Relaxed structures from a DFT study of the reaction Ga(CH3)3(g) → Ga(CH3)2* + CH3* (dissociative adsorption) at the two atoms of one dimer (bare As and bare As) on clean GaAs(001)-c(4×4)β

They can include metastable forms and reference structures, such as a clean host or a free molecule. Learned potentials proposed many of the starting structures, and made any amorphous part.

A slab (As38C3Ga25H21), relaxed in r2SCAN+rVV10 with the first 28 atoms held:
87
Lattice="11.2954 0 0 0 11.2954 0 0 0 27.5" pbc="T T F"
H 0.589 0.589 6
H 6.237 0.589 6
H 2.235 2.235 6
H 7.882 2.235 6
H 5.058 5.058 6
H 10.706 5.058 6
H 0.589 6.237 6
H 6.237 6.237 6
H 2.235 7.882 6
H 7.882 7.882 6
H 5.058 10.706 6
H 10.706 10.706 6
As 1.412 1.412 6.994
As 7.06 1.412 6.994
As 4.236 4.236 6.994
As 9.883 4.236 6.994
As 1.412 7.06 6.994
As 7.06 7.06 6.994
As 4.236 9.883 6.994
As 9.883 9.883 6.994
Ga 2.824 0 8.406
Ga 8.472 0 8.406
Ga 0 2.824 8.406
Ga 5.648 2.824 8.406
Ga 2.824 5.648 8.406
Ga 8.472 5.648 8.406
Ga 0 8.472 8.406
Ga 5.648 8.472 8.406
As 9.879 1.427 9.819
As 4.22 1.472 9.82
As 1.474 4.219 9.819
As 7.089 4.203 9.814
As 4.203 7.09 9.815
As 9.892 7.111 9.816
As 1.428 9.878 9.818
As 7.109 9.893 9.818
Ga 0.044 0.043 11.248
Ga 5.683 0.058 11.184
Ga 8.545 2.872 11.25
Ga 5.613 5.612 11.18
Ga 0.06 5.686 11.178
Ga 8.622 8.622 11.25
Ga 2.894 2.892 11.312
Ga 2.873 8.546 11.251
As 7.104 7.106 12.402
As 10.016 4.239 12.589
As 4.231 10.017 12.599
As 1.457 1.456 12.657
As 7.104 1.454 12.654
As 1.456 7.102 12.652
As 4.272 4.269 12.8
As 9.984 9.982 12.805
Ga 8.517 5.706 13.745
Ga 5.704 8.516 13.748
Ga 2.854 0.071 14.134
Ga 0.067 2.862 14.117
Ga 8.628 0.268 14.173
Ga 5.603 2.669 14.171
Ga 2.671 5.6 14.17
Ga 0.268 8.624 14.171
As 7.182 4.398 15.283
As 9.831 7.038 15.282
As 4.402 7.175 15.287
As 7.044 9.826 15.279
As 4.191 1.39 15.716
As 10.034 1.557 15.708
As 1.391 4.184 15.706
As 1.55 10.02 15.724
As 6.189 6.18 16.729
As 7.998 7.994 16.675
As 8.919 3.476 16.804
As 10.761 5.298 16.797
As 3.484 8.912 16.809
As 5.306 10.755 16.797
H 9.816 10.758 18.084
H 8.117 11.255 18.219
C 8.932 10.731 18.724
H 10.792 7.794 19.073
H 5.846 8.912 19.243
Ga 8.454 8.889 19.254
H 9.17 0.003 19.629
H 9.619 6.604 19.668
C 9.92 7.652 19.715
C 6.622 8.49 19.885
H 6.441 7.419 19.991
H 10.235 7.855 20.744
H 6.495 8.948 20.871
